Relaxed structures: Pca21 PtGeSe(010) on I-42d CuAlTe2(001)

1 cell of PtGeSe(010) on 1 of CuAlTe2(001), with [100] along [100]; the film is strained by +0.1% and −0.3% in the plane and +0.2% along its normal. The learned potential PET-MAD placed the film on the substrate, for up to three pairs of terminations. DFT then relaxed up to 6 Å on each side of the interface, with the rest of the substrate held and the rest of the film rigid, and the same atoms of each slab alone.

The interface (7 Al, 7 Cu, 16 Ge, 16 Pt, 16 Se and 14 Te atoms), relaxed in r2SCAN+rVV10:
76
Lattice="6.0173 0 0 0 6.0173 0 0 0 60.48" pbc="T T F"
Te 4.414 4.869 7.575
Cu 3.63 3.642 9.573
Al 5.474 5.573 9.668
Te 4.419 1.603 10.937
Te 1.518 4.511 10.894
Al 0.026 3.001 12.441
Cu 2.993 6.016 12.393
Te 1.504 1.451 13.923
Te 4.513 4.566 13.923
Cu 0 0 15.418
Al 3.009 3.009 15.418
Te 4.566 1.504 16.913
Te 1.451 4.513 16.913
Al 3.009 0 18.408
Cu 0 3.009 18.408
Te 1.504 1.558 19.903
Te 4.513 4.459 19.903
Al 0 0 21.398
Cu 3.009 3.009 21.398
Te 4.459 1.504 22.893
Te 1.558 4.513 22.893
Cu 2.94 0.078 24.422
Al 0.034 2.99 24.367
Te 4.378 4.399 25.817
Te 1.351 1.407 25.941
Al 2.761 3.024 27.446
Cu 5.345 4.826 28.036
Te 1.743 5.168 28.42
Se 3.2 2.251 29.974
Se 4.735 5.235 30.228
Pt 2.43 4.513 30.932
Pt 5.508 1.504 30.969
Ge 1.767 0.772 31.568
Ge 0.193 3.775 31.567
Ge 3.238 3.774 33.119
Ge 4.811 0.718 33.189
Pt 2.585 1.498 33.801
Pt 5.494 4.479 33.832
Se 0.232 2.168 34.564
Se 1.839 5.168 34.589
Se 3.231 2.157 36.237
Se 4.851 5.172 36.243
Pt 5.587 1.491 36.997
Pt 2.481 4.504 36.995
Ge 1.821 0.765 37.696
Ge 0.228 3.767 37.703
Ge 4.83 0.764 39.226
Ge 3.237 3.767 39.222
Pt 2.578 1.489 39.925
Pt 5.491 4.506 39.93
Se 0.221 2.163 40.684
Se 1.841 5.17 40.683
Se 3.231 2.157 42.342
Se 4.851 5.172 42.348
Pt 5.587 1.491 43.102
Pt 2.481 4.504 43.1
Ge 1.821 0.765 43.801
Ge 0.228 3.767 43.808
Ge 4.83 0.764 45.331
Ge 3.237 3.767 45.327
Pt 2.578 1.489 46.03
Pt 5.491 4.506 46.035
Se 0.221 2.163 46.789
Se 1.841 5.17 46.788
Se 3.242 2.148 48.46
Se 4.834 5.157 48.463
Pt 5.58 1.456 49.209
Pt 2.496 4.466 49.209
Ge 1.813 0.709 49.863
Ge 0.246 3.717 49.866
Ge 4.845 0.741 51.506
Ge 3.231 3.749 51.507
Pt 2.525 1.443 52.043
Pt 5.55 4.453 52.046
Se 0.216 2.173 52.924
Se 1.84 5.182 52.924

The strained slab of Pca21 PtGeSe(010) alone (16 Ge, 16 Pt and 16 Se atoms), relaxed in r2SCAN+rVV10:
48
Lattice="6.0173 0 0 0 6.0173 0 0 0 35.84" pbc="T T F"
Se 3.223 2.24 6.489
Se 4.854 5.248 6.49
Pt 5.533 1.486 7.385
Pt 2.544 4.495 7.386
Ge 1.839 0.784 7.929
Ge 0.221 3.793 7.929
Ge 4.811 0.713 9.561
Ge 3.268 3.722 9.561
Pt 2.567 1.475 10.208
Pt 5.512 4.485 10.209
Se 0.226 2.157 10.965
Se 1.835 5.165 10.964
Se 3.231 2.172 12.646
Se 4.852 5.187 12.652
Pt 5.588 1.506 13.406
Pt 2.482 4.519 13.404
Ge 1.822 0.78 14.105
Ge 0.229 3.782 14.111
Ge 4.831 0.779 15.634
Ge 3.238 3.782 15.631
Pt 2.579 1.504 16.333
Pt 5.492 4.521 16.339
Se 0.222 2.178 17.093
Se 1.842 5.185 17.091
Se 3.231 2.172 18.751
Se 4.852 5.187 18.756
Pt 5.588 1.506 19.511
Pt 2.482 4.519 19.509
Ge 1.822 0.78 20.21
Ge 0.229 3.782 20.216
Ge 4.831 0.779 21.739
Ge 3.238 3.782 21.736
Pt 2.579 1.504 22.438
Pt 5.492 4.521 22.444
Se 0.222 2.178 23.198
Se 1.842 5.185 23.197
Se 3.243 2.163 24.868
Se 4.835 5.172 24.872
Pt 5.581 1.472 25.618
Pt 2.497 4.481 25.617
Ge 1.814 0.724 26.272
Ge 0.247 3.732 26.274
Ge 4.846 0.756 27.915
Ge 3.231 3.764 27.916
Pt 2.526 1.458 28.452
Pt 5.551 4.468 28.454
Se 0.217 2.188 29.333
Se 1.841 5.197 29.333
